Relaxed point defects in Nb5B6 (Cmmm)

Each is one defect in a periodic cell, named by the atoms that it adds and removes. Nearby atoms may have rearranged, and its site needn't be the most stable one. Unless it was free, the lattice is the bulk crystal's, which may come from another functional.

Ir in place of one Nb atom (B54IrNb44), relaxed in r2SCAN:
99
Lattice="9.4618 0 0 0 0 -9.9161 -4.7309 11.4011 0" pbc="T T T"
Nb 1.559 2.606 -9.907
Nb 4.731 2.603 -9.908
Nb 7.903 2.606 -9.907
B -1.574 5.198 -9.909
B 1.574 5.198 -9.909
B 4.731 5.18 -9.9
B 0 6.248 -9.914
B 3.154 6.211 -9.914
B 6.308 6.211 -9.914
Nb 4.731 11.383 -9.91
B 1.57 0.892 -8.263
B 4.731 0.906 -8.263
B 7.892 0.892 -8.263
B 0 1.779 -8.263
B 3.148 1.864 -8.263
B 6.314 1.864 -8.263
Nb 3.113 4.423 -8.263
Nb 6.349 4.423 -8.263
Ir 0 4.548 -8.263
Nb -1.573 6.981 -8.263
Nb 1.573 6.981 -8.263
Nb 4.731 6.958 -8.263
B -1.579 9.539 -8.263
B 1.579 9.539 -8.263
B 4.731 9.526 -8.263
B -3.154 10.489 -8.263
B 0 10.505 -8.263
B 3.154 10.489 -8.263
Nb 3.148 0.008 -6.61
Nb 6.314 0.008 -6.61
Nb 1.559 2.606 -6.619
Nb 4.731 2.603 -6.619
Nb 7.903 2.606 -6.619
B -1.574 5.198 -6.618
B 1.574 5.198 -6.618
B 4.731 5.18 -6.627
B 0 6.248 -6.613
B 3.154 6.211 -6.613
B 6.308 6.211 -6.613
Nb -3.15 8.79 -6.609
Nb 0 8.812 -6.61
Nb 3.15 8.79 -6.609
Nb 4.731 11.383 -6.617
B 1.577 0.908 -4.969
B 4.731 0.907 -4.962
B 7.884 0.908 -4.969
B 0 1.859 -4.957
B 3.151 1.863 -4.96
B 6.31 1.863 -4.96
Nb 0 4.415 -4.959
Nb 3.149 4.432 -4.962
Nb 6.313 4.432 -4.962
Nb -1.566 6.961 -4.964
Nb 1.566 6.961 -4.964
Nb 4.731 6.969 -4.957
B -1.577 9.539 -4.958
B 1.577 9.539 -4.958
B 4.731 9.535 -4.961
B -3.151 10.495 -4.958
B 0 10.5 -4.956
B 3.151 10.495 -4.958
Nb 0 0.006 -3.305
Nb 3.156 0 -3.305
Nb 6.306 0 -3.305
Nb 1.576 2.605 -3.305
Nb 4.731 2.609 -3.305
Nb 7.886 2.605 -3.305
B -1.574 5.182 -3.305
B 1.574 5.182 -3.305
B 4.731 5.184 -3.305
B 0 6.204 -3.305
B 3.156 6.209 -3.305
B 6.306 6.209 -3.305
Nb -3.158 8.799 -3.305
Nb 0 8.796 -3.305
Nb 3.158 8.799 -3.305
B 0 1.859 -1.654
B 3.151 1.863 -1.651
B 6.31 1.863 -1.651
Nb 0 4.415 -1.652
Nb 4.731 6.969 -1.653
B -1.577 9.539 -1.653
B 1.577 9.539 -1.653
B -3.151 10.495 -1.653
B 0 10.5 -1.655
B 3.151 10.495 -1.653
B 1.577 0.908 -1.642
B 4.731 0.907 -1.649
B 7.884 0.908 -1.642
Nb 3.149 4.432 -1.648
Nb 6.313 4.432 -1.648
Nb -1.566 6.961 -1.646
Nb 1.566 6.961 -1.646
B 4.731 9.535 -1.65
Nb 3.148 0.008 -0.001
Nb 6.314 0.008 -0.001
Nb -3.15 8.79 -0.001
Nb 0 8.812 0
Nb 3.15 8.79 -0.001
